Relaxed point defects in MoTe2 (P63/mmc)

Each is one defect in a periodic cell, named by the atoms that it adds and removes. Nearby atoms may have rearranged, and its site needn't be the most stable one. Unless it was free, the lattice is the bulk crystal's, which may come from another functional.

One Te vacancy (Mo18Te35, charge -1, atomic moments summing to 0.9 μB), loosely relaxed in HSE06:
53
Lattice="10.6262 0 0 5.3131 9.2026 0 0 0 14.18" pbc="T T T"
Te 1.778 1.019 1.773
Te 5.314 1.022 1.779
Te 8.85 1.018 1.774
Te 3.543 4.09 1.78
Te 7.081 4.09 1.779
Te 10.627 4.095 1.774
Te 5.312 7.155 1.78
Te 8.858 7.158 1.782
Te 12.398 7.157 1.778
Mo 3.538 2.039 3.55
Mo 7.082 2.041 3.55
Mo 10.624 2.039 3.533
Mo 8.851 5.107 3.549
Mo 12.393 5.109 3.549
Mo 7.08 8.177 3.549
Mo 5.309 5.107 3.553
Mo 10.626 8.175 3.551
Mo 14.164 8.176 3.55
Te 1.763 1.026 5.315
Te 5.315 1.023 5.32
Te 8.864 1.026 5.315
Te 3.539 4.088 5.322
Te 7.086 4.088 5.322
Te 10.626 4.08 5.314
Te 5.313 7.158 5.321
Te 8.855 7.156 5.318
Te 12.4 7.156 5.321
Te 8.872 5.054 8.838
Te 7.044 8.218 8.838
Te 10.627 8.181 8.841
Te 3.468 2.023 8.879
Te 7.169 2.052 8.862
Te 5.309 5.108 8.86
Te 12.34 5.059 8.877
Te 14.22 8.248 8.859
Mo 5.327 1.021 10.608
Mo 3.534 4.088 10.609
Mo 7.107 4.092 10.619
Mo 5.326 7.175 10.618
Mo 8.848 7.152 10.606
Mo 12.401 7.173 10.607
Mo 1.716 0.98 10.692
Mo 8.966 1.084 10.658
Mo 10.566 4.063 10.693
Te 3.541 2.033 12.384
Te 7.116 2.027 12.374
Te 5.308 5.108 12.375
Te 8.845 5.132 12.416
Te 12.388 5.119 12.385
Te 7.097 8.156 12.415
Te 10.63 8.181 12.358
Te 14.17 8.212 12.373
Te 10.652 2.056 12.469

One Te vacancy (Mo18Te35, charge -2), relaxed in HSE06:
53
Lattice="10.6262 0 0 5.3131 9.2026 0 0 0 14.18" pbc="T T T"
Te 1.778 1.014 1.771
Te 5.315 1.017 1.782
Te 8.848 1.017 1.77
Te 3.542 4.089 1.778
Te 7.08 4.09 1.777
Te 10.627 4.092 1.776
Te 5.313 7.153 1.782
Te 8.859 7.154 1.779
Te 12.402 7.152 1.769
Mo 7.085 2.043 3.549
Mo 10.624 2.032 3.533
Mo 8.848 5.106 3.55
Mo 12.397 5.11 3.55
Mo 14.159 8.175 3.549
Mo 3.533 2.039 3.55
Mo 5.308 5.102 3.554
Mo 7.085 8.176 3.551
Mo 10.632 8.163 3.551
Te 1.764 1.023 5.321
Te 5.315 1.018 5.317
Te 8.861 1.024 5.318
Te 3.536 4.084 5.327
Te 7.085 4.086 5.324
Te 10.627 4.077 5.314
Te 5.312 7.159 5.322
Te 8.857 7.153 5.323
Te 12.404 7.152 5.328
Te 7.14 2.109 8.827
Te 8.828 5.036 8.812
Te 10.651 8.177 8.832
Te 3.469 2.009 8.877
Te 12.292 4.999 8.917
Te 5.301 5.117 8.861
Te 7.073 8.239 8.856
Te 14.243 8.329 8.919
Mo 5.343 1.024 10.604
Mo 8.947 1.286 10.639
Mo 3.553 4.065 10.608
Mo 7.077 4.107 10.64
Mo 8.878 7.138 10.601
Mo 5.373 7.156 10.621
Mo 12.401 7.171 10.601
Mo 1.779 0.969 10.741
Mo 10.436 3.946 10.663
Te 12.325 5.069 12.315
Te 14.184 8.279 12.305
Te 3.573 2.03 12.395
Te 7.098 2.046 12.393
Te 5.284 5.12 12.394
Te 8.854 5.119 12.406
Te 7.131 8.13 12.416
Te 10.655 8.172 12.356
Te 10.685 2.027 12.499
